Relaxed surfaces of In3NiCu (P3m1)

Miller indices refer to the conventional cell with roughly a = 4.4 Å, c = 5.3 Å. A slab's termination, or an adsorbate's site, needn't be the most stable one. Unless it was free, the lattice is the bulk crystal's, which may come from another functional.

A (11-20) slab (6 Cu, 18 In and 6 Ni atoms), relaxed in r2SCAN+rVV10:
30
Lattice="5.2733 0 0 0 7.683 0 0 0 25.4295" pbc="T T F"
In 0.206 0.017 6.988
In 1.812 2.679 6.953
In 3.379 5.206 7.013
Cu 4.499 2.626 7.219
Ni 0.687 5.16 7.332
In 3.321 1.294 9.225
In 0.118 3.809 9.405
In 1.869 6.406 9.358
Cu 4.522 6.439 9.385
Ni 0.658 1.218 9.477
In 1.875 2.487 11.586
Cu 4.509 2.507 11.59
Ni 0.724 5.069 11.636
In 3.37 5.09 11.564
In 0.085 7.62 11.626
Ni 0.724 1.227 13.793
In 0.085 3.778 13.804
In 1.875 6.328 13.844
Cu 4.509 6.348 13.84
In 3.37 1.248 13.866
Cu 4.522 2.598 16.044
Ni 0.658 5.06 15.952
In 0.118 7.65 16.024
In 1.869 2.565 16.071
In 3.321 5.135 16.205
Ni 0.687 1.318 18.098
Cu 4.499 6.467 18.211
In 3.379 1.364 18.416
In 0.206 3.858 18.441
In 1.812 6.52 18.477

A (01-11) slab (5 Cu, 15 In and 5 Ni atoms), relaxed in r2SCAN+rVV10 with the first 9 atoms held:
25
Lattice="4.4358 0 0 -2.2179 6.5242 0 0 0 28.6863" pbc="T T F"
Ni 0 3.595 11.837
In 2.218 5.27 12.201
In 0 1.477 13.38
Cu 2.218 3.144 13.75
In 0 4.611 14.266
Ni 2.218 5.857 14.942
In 2.218 1.007 15.306
In 2.218 3.739 16.485
Cu 0 5.406 16.855
In 2.218 3.659 7.254
Cu 0 5.314 7.689
In 0 0.222 7.819
Ni 2.218 1.327 8.689
In 0 3.009 9.06
In 0 5.767 10.292
Cu 0 0.89 10.635
In 2.218 2.369 11.112
In 0 0.317 17.418
Ni 2.218 1.576 18.003
In 0 3.22 18.395
In 0 6.021 19.606
Cu 0 1.123 20.047
In 2.218 2.394 20.704
Ni 0 3.766 20.896
In 2.218 5.231 21.381

A (10-10) slab (4 Cu, 12 In and 4 Ni atoms), relaxed in r2SCAN+rVV10 with the first 7 atoms held:
20
Lattice="4.4358 0 0 0 5.2733 0 0 0 28.4256" pbc="T T F"
Ni 0 0.716 12.292
In 0 3.369 12.292
In 2.218 1.856 13.573
Cu 2.218 4.499 13.573
In 0 0.107 14.853
Ni 2.218 0.716 16.134
In 2.218 3.369 16.134
In 0 0.333 7.08
In 2.218 3.337 8.257
Ni 2.218 0.673 8.458
In 0 1.883 9.728
Cu 0 4.518 9.732
In 2.218 0.082 10.984
Cu 0 4.518 17.378
In 0 1.886 17.537
In 2.218 0.071 18.654
Ni 0 0.648 19.964
In 0 3.337 20.215
Cu 2.218 4.443 21.054
In 2.218 1.734 21.29

A (01-12) slab (6 Cu, 18 In and 6 Ni atoms), relaxed in r2SCAN+rVV10 with the first 10 atoms held:
30
Lattice="4.4358 0 0 0 9.3186 0 0 0 25.4321" pbc="T T F"
In 0 0.177 11.526
Cu 2.218 4.84 11.52
In 0 6.395 11.518
In 0 3.146 11.727
Ni 2.218 7.795 11.74
In 2.218 0.244 13.692
In 2.218 3.345 13.699
Cu 0 8.008 13.694
Ni 0 1.644 13.914
In 2.218 6.313 13.901
In 0 0.121 6.928
In 0 3.202 6.924
In 0 6.197 7.228
Cu 2.218 8.034 7.256
Ni 2.218 1.39 7.496
In 2.218 3.321 9.165
Cu 0 1.758 9.316
In 2.218 6.33 9.285
In 2.218 0.034 9.608
Ni 0 4.649 9.632
Cu 2.218 1.811 15.852
In 0 6.419 15.857
In 0 3.313 16.009
Ni 2.218 4.75 16.03
In 0 0.168 16.132
Cu 0 4.991 18.04
Ni 0 7.776 18.06
In 2.218 0.174 18.231
In 2.218 6.434 18.315
In 2.218 3.206 18.376
